Relaxed crystal structures

Sr3GdMn2O8 (Amm2), relaxed in r2SCAN:
{"group": "Amm2", "cell": {"a": 5.432, "b": 5.428, "c": 12.195}, "sites": [["Sr", "2a", 0, 0, 0], ["Sr", "2a", 0, 0, 0.2867], ["Sr", "2b", 0.5, 0, 0.4968], ["Gd", "2b", 0.5, 0, 0.7777], ["Mn", "2a", 0, 0, 0.6418], ["Mn", "2b", 0.5, 0, 0.1416], ["O", "2a", 0, 0, 0.4858], ["O", "2a", 0, 0, 0.8021], ["O", "2b", 0.5, 0, 0.2997], ["O", "2b", 0.5, 0, 0.9691], ["O", "8f", 0.2576, 0.2442, 0.6468]]}

Sr2MnO3F (P4/nmm), relaxed in r2SCAN:
{"group": "P4/nmm", "origin": 2, "cell": {"a": 3.767, "c": 13.524}, "sites": [["Mn", "2c", 0.25, 0.25, 0.2331], ["O", "2c", 0.25, 0.25, 0.083], ["O", "4f", 0.75, 0.25, 0.2546], ["Sr", "2c", 0.25, 0.25, 0.9007], ["Sr", "2c", 0.25, 0.25, 0.6221], ["F", "2c", 0.25, 0.25, 0.4373]]}

Sr2Bi2MnO6 (Imm2), relaxed in r2SCAN:
{"group": "Imm2", "cell": {"a": 3.83, "b": 24.439, "c": 3.761}, "sites": [["Mn", "2a", 0, 0, 0], ["O", "2a", 0, 0, 0.5], ["O", "2b", 0.5, 0, 0.0018], ["O", "4d", 0, 0.0981, -0.0097], ["Sr", "4d", 0.5, 0.0746, 0.4992], ["Bi", "4d", 0, 0.1837, 0.0594], ["O", "4d", 0.5, 0.1771, 0.3639]]}

AgMnO2 (C2/m), relaxed in r2SCAN+U:
{"group": "C2/m", "cell": {"a": 5.595, "b": 2.901, "c": 6.345, "beta": 101.84}, "sites": [["Mn", "2a", 0, 0, 0], ["O", "4i", 0.4007, 0, 0.1647], ["Ag", "2d", 0, 0.5, 0.5]]}

CsMn3O6 (Cm), relaxed in r2SCAN:
{"group": "Cm", "cell": {"a": 5.055, "b": 8.552, "c": 7.296, "beta": 102.22}, "sites": [["Mn", "2a", 0, 0, 0], ["Mn", "4b", 0.003, 0.3344, 0.0052], ["O", "2a", 0.4028, 0, 0.1459], ["O", "4b", 0.374, 0.3305, 0.1396], ["O", "2a", 0.6006, 0, 0.8623], ["O", "4b", 0.6323, 0.3296, 0.8681], ["Cs", "2a", 0.1673, 0, 0.5033]]}

Sr5MnO7 (P4/mmm), relaxed in r2SCAN:
{"group": "P4/mmm", "cell": {"a": 3.726, "c": 13.957}, "sites": [["Mn", "1a", 0, 0, 0], ["O", "2f", 0, 0.5, 0], ["O", "2g", 0, 0, 0.14], ["Sr", "2h", 0.5, 0.5, 0.1313], ["Sr", "2g", 0, 0, 0.3179], ["O", "2h", 0.5, 0.5, 0.3173], ["O", "1b", 0, 0, 0.5], ["Sr", "1d", 0.5, 0.5, 0.5]]}

MnAg11O2 (C2/m), relaxed in r2SCAN:
{"group": "C2/m", "cell": {"a": 5.068, "b": 2.896, "c": 30.235, "beta": 93.59}, "sites": [["Mn", "2a", 0, 0, 0], ["O", "4i", 0.6743, 0, 0.0331], ["Ag", "4i", 0.7005, 0, 0.1096], ["Ag", "4i", 0.0599, 0, 0.1863], ["Ag", "4i", 0.4199, 0, 0.2647], ["Ag", "4i", 0.7802, 0, 0.3432], ["Ag", "4i", 0.1402, 0, 0.4216], ["Ag", "2d", 0, 0.5, 0.5]]}

MnAg11O2 (P2/m), relaxed in r2SCAN:
{"group": "P2/m", "cell": {"a": 5.105, "b": 2.881, "c": 30.26, "beta": 93.29}, "sites": [["Mn", "1a", 0, 0, 0], ["Mn", "1e", 0.5, 0.5, 0], ["Ag", "1f", 0, 0.5, 0.5], ["Ag", "1g", 0.5, 0, 0.5], ["Ag", "2m", 0.0818, 0, 0.1865], ["Ag", "2m", 0.1453, 0, 0.4218], ["Ag", "2m", 0.209, 0, 0.6566], ["Ag", "2m", 0.384, 0, 0.1104], ["Ag", "2m", 0.4365, 0, 0.2652], ["Ag", "2n", 0.0628, 0.5, 0.7349], ["Ag", "2n", 0.1167, 0.5, 0.8904], ["Ag", "2n", 0.291, 0.5, 0.3435], ["Ag", "2n", 0.3545, 0.5, 0.5782], ["Ag", "2n", 0.4175, 0.5, 0.813], ["O", "2m", 0.3798, 0, 0.0349], ["O", "2n", 0.1628, 0.5, 0.9689]]}
